Relaxed crystal structures

Li3Ca2SbO6 (Fddd), relaxed in r2SCAN:
{"group": "Fddd", "origin": 2, "cell": {"a": 6.334, "b": 8.818, "c": 20.064}, "sites": [["Sb", "8a", 0.125, 0.125, 0.125], ["Li", "8b", 0.125, 0.125, 0.625], ["Ca", "16g", 0.125, 0.125, 0.2906], ["Li", "16g", 0.125, 0.125, 0.439], ["O", "16f", 0.125, 0.3543, 0.125], ["O", "32h", 0.0984, 0.3853, 0.3043]]}
